Relaxed structures: In0.25Al0.75N/AlN on Al0.75Ga0.25N(0001)

Each layer is strained to the substrate's lattice, and an alloy is one quasirandom cell.

Bulk In0.25Al0.75N, strained in its (0001) plane (12 Al, 4 In and 16 N atoms), relaxed in r2SCAN+rVV10:
32
Lattice="6.244 0 0 -3.122 5.4075 0 0 0 10.5214" pbc="T T T"
N 1.677 0.831 0.561
N 4.561 0.85 0.62
N -0.021 3.742 0.574
N 3.124 3.595 0.693
In 0.013 1.805 1.33
Al 3.109 1.783 1.3
Al -1.564 4.525 1.265
Al 1.548 4.518 1.255
N -1.659 4.594 3.141
N 1.656 4.575 3.157
N 3.109 1.791 3.256
N 0.013 1.686 3.402
Al 3.134 3.63 3.807
Al 1.557 0.875 3.943
Al 4.684 0.892 3.892
In -0.016 3.649 4.029
N 3.277 3.689 5.686
N 4.81 0.959 5.759
N 1.462 0.82 5.873
N -0.103 3.536 6.139
Al -0.001 1.758 6.604
In 3.139 1.825 6.602
Al -1.587 4.509 6.608
In 1.638 4.515 6.676
N -1.605 4.499 8.545
N -0.016 1.773 8.572
N 3.12 1.813 8.727
N 1.571 4.498 8.783
Al 1.555 0.879 9.216
Al -0.035 3.603 9.202
Al 4.67 0.9 9.285
Al 3.131 3.602 9.318

A superlattice of the two layers (42 Al, 6 In and 48 N atoms), relaxed in r2SCAN:
96
Lattice="6.244 0 0 -3.122 5.4075 0 0 0 30.6372" pbc="T T T"
N 1.705 0.852 0.6
N 4.566 0.852 0.617
N 0.014 3.765 0.632
N 3.132 3.608 0.692
In 0.019 1.81 1.317
Al 3.13 1.801 1.311
Al -1.55 4.539 1.267
Al 1.575 4.535 1.281
N -1.651 4.605 3.155
N 1.678 4.592 3.185
N 3.126 1.806 3.277
N 0.026 1.698 3.406
Al 3.15 3.641 3.821
Al 1.568 0.887 3.94
Al 4.701 0.908 3.901
In -0.003 3.661 4.019
N 3.283 3.697 5.706
N 4.817 0.969 5.775
N 1.466 0.827 5.884
N -0.098 3.543 6.145
Al 0.006 1.768 6.604
In 3.141 1.831 6.603
Al -1.579 4.516 6.611
In 1.639 4.522 6.677
N -0.017 1.776 8.587
N -1.605 4.501 8.559
N 3.115 1.813 8.738
N 1.567 4.499 8.796
Al 1.551 0.88 9.221
Al -0.037 3.603 9.208
Al 4.667 0.902 9.282
Al 3.129 3.602 9.313
N 1.667 0.827 11.101
N 4.552 0.848 11.143
N -0.031 3.736 11.118
N 3.117 3.592 11.214
Al 3.104 1.784 11.81
Al -1.582 4.518 11.79
Al 1.547 4.516 11.762
In -0.002 1.793 11.861
N -1.696 4.586 13.683
N 1.663 4.58 13.668
N 3.103 1.793 13.771
N -0.014 1.667 13.954
Al 1.561 0.88 14.444
Al 4.652 0.877 14.432
Al 3.104 3.614 14.36
In -0.015 3.656 14.479
N 4.657 0.869 16.347
N 3.109 3.596 16.307
N 1.563 0.87 16.353
N -0.012 3.592 16.584
Al -0.013 1.756 16.98
Al 3.111 1.791 16.95
Al -1.595 4.496 17.01
Al 1.572 4.497 17.009
N -0.008 1.77 18.874
N 3.114 1.795 18.855
N -1.588 4.499 18.892
N 1.571 4.499 18.891
Al -0.008 3.589 19.438
Al 1.555 0.892 19.473
Al 4.674 0.891 19.473
Al 3.114 3.59 19.488
N -0.004 3.596 21.341
N 1.56 0.896 21.36
N 4.676 0.896 21.36
N 3.118 3.593 21.371
Al -0.003 1.798 21.945
Al -1.56 4.498 21.945
Al 1.553 4.498 21.945
Al 3.118 1.793 21.96
N 0 1.802 23.835
N 3.122 1.799 23.846
N -1.558 4.505 23.836
N 1.558 4.505 23.836
Al 1.559 0.9 24.432
Al 4.686 0.9 24.431
Al 0.001 3.603 24.431
Al 3.122 3.606 24.422
N 1.562 0.906 26.323
N 4.691 0.906 26.322
N 0.005 3.607 26.322
N 3.126 3.611 26.306
Al 0.004 1.808 26.925
Al 3.128 1.813 26.897
Al -1.561 4.507 26.907
Al 1.57 4.508 26.907
N 0.007 1.814 28.83
N 3.131 1.823 28.778
N -1.562 4.509 28.792
N 1.578 4.511 28.793
Al 1.592 0.905 29.373
Al 4.669 0.904 29.381
Al 0.009 3.638 29.389
Al 3.13 3.609 29.408

A superlattice of the two layers (41 Al, 7 In and 48 N atoms), relaxed in r2SCAN:
96
Lattice="6.244 0 0 -3.122 5.4075 0 0 0 30.6372" pbc="T T T"
N 0.025 1.684 0.597
N -1.651 4.59 0.596
N 1.675 4.575 0.629
N 3.123 1.804 0.704
Al 4.722 0.914 1.249
Al 3.151 3.634 1.242
Al 1.545 0.894 1.295
In -0.005 3.602 1.381
N 4.85 1.002 3.117
N 3.289 3.704 3.102
N 1.458 0.849 3.234
N -0.088 3.556 3.503
In 3.152 1.829 3.947
Al 0.019 1.789 3.98
Al -1.57 4.534 3.965
In 1.644 4.552 4.018
N -0.002 1.793 5.941
N -1.587 4.52 5.902
N 3.133 1.827 6.078
N 1.584 4.518 6.133
Al -0.019 3.624 6.542
Al 1.571 0.896 6.559
Al 4.681 0.916 6.627
Al 3.144 3.619 6.648
N 1.687 0.841 8.426
N -0.012 3.756 8.438
N 4.568 0.861 8.485
N 3.133 3.606 8.549
Al 3.116 1.795 9.144
Al -1.559 4.534 9.11
Al 1.558 4.528 9.098
In 0.022 1.817 9.167
N -1.66 4.596 10.988
N 1.662 4.578 11.004
N 3.11 1.796 11.101
N 0.015 1.687 11.244
Al 3.136 3.631 11.642
Al 4.684 0.896 11.716
Al 1.559 0.878 11.769
In -0.014 3.652 11.847
N 3.272 3.681 13.528
N 4.801 0.957 13.584
N 1.459 0.814 13.698
N -0.11 3.531 13.961
Al -0.004 1.753 14.403
In 3.131 1.815 14.425
Al -1.589 4.505 14.425
In 1.626 4.513 14.484
N -0.024 1.757 16.354
N -1.607 4.491 16.364
N 3.108 1.789 16.563
N 1.552 4.489 16.602
Al 1.524 0.872 17.029
Al -0.044 3.568 16.996
Al 4.683 0.894 17.085
Al 3.122 3.595 17.096
N 1.535 0.879 18.921
N -0.033 3.578 18.902
N 4.677 0.895 18.957
N 3.119 3.592 18.964
Al -0.013 1.79 19.532
Al 3.104 1.784 19.518
Al -1.571 4.491 19.532
Al 1.538 4.487 19.501
N -0.007 1.794 21.41
N 3.107 1.788 21.403
N -1.567 4.497 21.41
N 1.545 4.492 21.391
Al 1.552 0.891 21.996
Al 4.672 0.887 21.982
Al -0.008 3.595 21.996
Al 3.109 3.595 21.981
N 1.555 0.894 23.877
N 4.679 0.893 23.867
N -0.004 3.599 23.876
N 3.116 3.6 23.865
Al 3.119 1.798 24.448
Al -0.006 1.797 24.459
Al -1.566 4.498 24.459
Al 1.557 4.5 24.459
N -0.001 1.802 26.343
N 3.125 1.802 26.326
N -1.56 4.503 26.343
N 1.562 4.505 26.343
Al 1.568 0.904 26.914
Al 4.679 0.903 26.924
Al 0.002 3.605 26.933
Al 3.122 3.598 26.925
N 1.578 0.911 28.788
N 4.679 0.909 28.806
N 0.008 3.609 28.824
N 3.127 3.598 28.807
Al 0.013 1.792 29.375
Al 3.122 1.802 29.42
Al -1.563 4.524 29.374
Al 1.578 4.517 29.393
